Relaxed surfaces of BeZnCd2As8 (C222)

Miller indices refer to the conventional cell with roughly a = 10.5 Å, b = 4.4 Å, c = 11.3 Å. A slab's termination, or an adsorbate's site, needn't be the most stable one. Unless it was free, the lattice is the bulk crystal's, which may come from another functional.

A (100) slab (32 As, 4 Be, 8 Cd and 4 Zn atoms), relaxed in r2SCAN+rVV10:
48
Lattice="8.9066 0 0 0 11.2594 0 0 0 24.9221" pbc="T T F"
Zn 2.678 4.74 8.275
As 5.139 4.584 8.567
As 8.19 6.633 8.558
As 3.964 6.783 8.605
As 6.001 0.97 8.658
As 1.657 1.146 8.692
As 0.385 4.484 8.714
As 7.206 10.13 8.74
As 2.751 10.204 8.705
Be 0.421 10.653 9.063
Cd 1.057 8.23 9.664
Cd 7.692 2.609 9.824
Cd 5.521 8.456 10.142
Cd 3.456 2.758 10.18
As 2.842 6.646 10.829
As 7.263 6.588 10.811
As 5.134 0.882 10.92
As 1.549 4.527 10.919
As 5.993 4.478 10.882
As 0.676 1.028 10.998
As 3.641 10.173 10.986
As 8.183 10.127 11.053
Be 2.183 0 12.461
Be 6.656 0 12.461
Zn 4.431 5.63 12.461
Zn 8.836 5.63 12.461
As 3.641 1.087 13.936
As 8.183 1.133 13.869
As 0.676 10.231 13.924
As 1.549 6.732 14.003
As 5.993 6.782 14.04
As 5.134 10.377 14.002
As 2.842 4.613 14.093
As 7.263 4.671 14.111
Cd 3.456 8.502 14.742
Cd 5.521 2.803 14.78
Cd 7.692 8.65 15.098
Cd 1.057 3.029 15.258
Be 0.421 0.607 15.859
As 2.751 1.055 16.217
As 7.206 1.129 16.182
As 0.385 6.775 16.209
As 1.657 10.113 16.23
As 3.964 4.476 16.317
As 6.001 10.289 16.264
As 8.19 4.626 16.364
As 5.139 6.676 16.355
Zn 2.678 6.519 16.647

A (100) slab (32 As, 4 Be, 8 Cd and 4 Zn atoms), relaxed in r2SCAN+rVV10 with the first 20 atoms held:
48
Lattice="8.9066 0 0 0 11.2594 0 0 0 23.4229" pbc="T T F"
Cd 3.34 2.769 9.826
Cd 7.793 2.769 9.826
Cd 1.113 8.49 9.826
Cd 5.567 8.49 9.826
As 1.634 4.562 10.916
As 6.087 4.562 10.916
As 2.819 6.698 10.916
As 7.273 6.698 10.916
As 0.674 1.021 10.962
As 5.128 1.021 10.962
As 3.779 10.238 10.962
As 8.232 10.238 10.962
Be 2.227 0 12.461
Be 6.68 0 12.461
Zn 0 5.63 12.461
Zn 4.453 5.63 12.461
As 3.779 1.021 13.96
As 8.232 1.021 13.96
As 0.674 10.238 13.96
As 5.128 10.238 13.96
As 2.467 1.967 7.271
Zn 2.598 4.355 7.611
Be 4.033 0.637 7.929
Zn 6.169 6.477 8.074
As 3.719 6.541 8.537
As 5.145 4.38 8.64
As 6.106 0.95 8.713
As 0.464 4.575 8.735
As 8.412 6.75 8.689
As 2.857 10.149 8.679
As 7.33 10.135 8.685
Be 1.659 0.773 8.94
As 1.609 6.696 14.043
As 2.876 4.556 14.051
As 7.331 4.561 14.062
As 6.024 6.686 14.076
Cd 7.852 8.439 15.105
Cd 1.075 2.794 15.15
Cd 5.538 2.784 15.179
Cd 3.394 8.461 15.196
As 2.849 1.012 16.223
As 7.32 1.009 16.25
As 6.098 10.238 16.2
As 1.595 10.255 16.224
As 3.817 4.603 16.296
As 8.298 4.614 16.29
As 5.087 6.621 16.32
As 0.638 6.65 16.276

A (113) slab (32 As, 4 Be, 8 Cd and 4 Zn atoms), relaxed in r2SCAN+rVV10 with the first 24 atoms held:
48
Lattice="5.722 0 0 -0.5233 16.6803 0 0 0 24.0855" pbc="T T F"
Zn 0.866 5.313 9.959
Be 3.466 13.654 9.959
As 2.925 6.701 10.137
As -0.271 14.968 10.141
As 4.068 3.12 10.518
Cd 1.995 0.356 10.618
As 1.654 3.039 10.593
As 0.956 11.423 10.616
As 4.243 11.479 10.565
Cd 4.594 8.758 10.685
As 1.481 13.718 11.284
As 4.53 5.368 11.357
Zn 4.856 2.287 12.728
Be 1.733 10.627 12.728
As 1.192 3.675 12.906
As 3.718 11.941 12.91
As 2.336 0.093 13.288
As 2.51 8.452 13.334
As 5.643 0.012 13.362
As 4.945 8.396 13.385
Cd -0.262 14.009 13.387
Cd 2.861 5.731 13.454
As 2.797 2.341 14.126
As -0.252 10.692 14.053
As 4.726 9.598 6.769
As 1.999 1.098 7.012
As 0.127 6.1 7.716
Zn 2.732 8.64 7.708
Cd 2.676 3.489 7.826
As 3.436 6.065 7.802
Cd 5.228 11.921 7.77
As 0.375 14.423 7.817
As 2.787 14.331 7.879
Be -0.298 16.66 7.851
As 0.405 8.449 8.437
As 3.685 0.022 8.48
Be 0.003 7.616 15.455
Zn 2.555 15.932 15.524
Cd 0.538 2.911 15.684
As 0.97 5.515 15.717
Cd 3.26 11.125 15.738
As 5.221 0.529 15.779
As 2.047 8.832 15.758
As 3.654 13.706 15.773
As 3.232 5.38 16.316
As 0.155 13.716 16.435
As 3.869 7.62 16.832
As 0.639 15.985 17.027

A (311) slab (32 As, 4 Be, 8 Cd and 4 Zn atoms), relaxed in r2SCAN+rVV10 with the first 24 atoms held:
48
Lattice="8.5091 0 0 3.496 11.5924 0 0 0 23.9442" pbc="T T F"
As 1.689 0.469 9.869
As 3.401 6.199 9.942
Be 6.992 1.313 10.715
As 4.845 2.356 10.749
Zn 8.74 7.109 10.715
As 6.501 8.194 10.774
As 5.57 5.945 10.979
As 3.786 0.173 11.074
As 9.139 2.254 11.167
As 2.47 8.099 11.164
Cd 2.737 4.002 11.374
Cd 4.485 9.888 11.395
As 10.198 11.405 12.549
As 8.414 5.542 12.621
Be 3.496 0.656 13.394
As 1.349 1.7 13.428
Zn 5.244 6.453 13.394
As 3.005 7.538 13.453
As 2.074 5.288 13.659
As 5.643 1.597 13.846
As 7.483 7.442 13.843
As 3.786 11.109 13.753
Cd 7.751 3.346 14.053
Cd 9.499 9.231 14.075
As 6.828 6.877 7.065
As 5.321 1.065 7.208
As 10.027 8.845 7.284
As 8.966 7.016 8.203
As 4.215 2.863 8.449
As 5.928 8.685 8.422
Zn 3.528 8.283 8.488
Cd 7.81 10.609 8.49
As 7.309 0.743 8.551
Cd 6.227 4.772 8.561
Be 2.013 2.347 8.699
As 8.383 2.983 8.662
As 6.763 10.795 15.188
As 5.056 5.091 15.522
Be 8.445 0.728 15.597
Zn 10.447 6.59 15.928
Cd 5.501 8.572 15.979
Cd 4.007 2.811 16.086
As 6.275 1.038 16.15
As 2.036 1.118 16.186
As 8.039 6.876 16.179
As 7.265 4.581 16.416
As 8.83 10.389 16.413
As 4.061 6.716 17.077

A (310) slab (32 As, 4 Be, 8 Cd and 4 Zn atoms), relaxed in r2SCAN+rVV10 with the first 18 atoms held:
48
Lattice="8.5091 0 0 0 11.2594 0 0 0 25.1893" pbc="T T F"
As 7.483 6.698 10.683
As 2.074 4.562 11.017
As 6.702 10.238 11.242
As 1.349 1.021 11.647
Be 3.496 0 11.862
Cd 7.751 2.769 11.862
As 5.643 1.021 12.077
As 0.29 10.238 12.482
As 4.918 4.562 12.707
As 8.018 6.698 13.041
Zn 1.748 5.63 13.241
Cd 6.003 8.49 13.241
As 3.987 6.698 13.442
As 7.087 4.562 13.775
As 3.206 10.238 14
As 6.362 1.021 14.405
Be 0 0 14.621
Cd 4.255 2.769 14.621
As 3.317 4.542 7.193
As 6.457 6.824 7.155
As 5.64 4.65 7.255
As 2.486 6.742 7.733
Zn 0.125 6.211 8.043
As 1.627 10.247 8.439
Cd 4.807 8.343 8.471
As 4.976 0.965 8.635
Cd 3.084 2.72 9.229
As 0.655 1.062 9.3
Be 6.908 0.625 9.685
As 3.731 10.395 9.687
As 8.4 4.532 9.895
As 2.871 6.71 10.174
Cd 0.931 8.631 10.398
Zn 5.152 6.062 10.752
As 2.167 1.041 14.782
As 5.292 10.175 15.196
As 1.54 4.754 15.63
Zn 6.971 6.304 15.716
As 4.552 6.639 15.842
Cd 2.366 8.363 15.95
As 3.745 4.489 16.631
Be 5.085 0.594 16.673
As 8.221 10.273 16.737
Cd 0.489 2.63 16.772
As 0.535 6.574 16.876
As 2.866 1.002 17.136
As 7.106 1.007 17.528
As 1.863 10.174 17.837

A (310) slab (32 As, 4 Be, 8 Cd and 4 Zn atoms), relaxed in r2SCAN+rVV10 with the first 18 atoms held:
48
Lattice="8.5091 0 0 0 11.2594 0 0 0 25.1893" pbc="T T F"
As 7.483 6.698 10.683
As 2.074 4.562 11.017
As 6.702 10.238 11.242
As 1.349 1.021 11.647
Be 3.496 0 11.862
Cd 7.751 2.769 11.862
As 5.643 1.021 12.077
As 0.29 10.238 12.482
As 4.918 4.562 12.707
As 8.018 6.698 13.041
Zn 1.748 5.63 13.241
Cd 6.003 8.49 13.241
As 3.987 6.698 13.442
As 7.087 4.562 13.775
As 3.206 10.238 14
As 6.362 1.021 14.405
Be 0 0 14.621
Cd 4.255 2.769 14.621
As 6.451 6.825 7.146
As 3.308 4.543 7.182
As 5.631 4.652 7.247
As 2.482 6.743 7.733
Zn 0.117 6.21 8.039
As 1.621 10.247 8.44
Cd 4.798 8.344 8.456
As 4.974 0.965 8.618
Cd 3.083 2.723 9.223
As 0.654 1.062 9.3
Be 6.9 0.623 9.681
As 3.733 10.4 9.679
As 8.398 4.533 9.894
As 2.871 6.711 10.176
Cd 0.936 8.632 10.403
Zn 5.151 6.071 10.761
As 2.167 1.04 14.79
As 5.3 10.176 15.194
As 1.533 4.73 15.618
Zn 6.966 6.297 15.718
As 4.546 6.633 15.845
Cd 2.343 8.34 15.898
As 3.738 4.483 16.629
Be 5.105 0.59 16.696
Cd 0.394 2.63 16.718
As 8.214 10.282 16.737
As 0.537 6.56 16.865
As 2.874 1.01 17.141
As 7.102 0.992 17.62
As 1.873 10.163 17.795
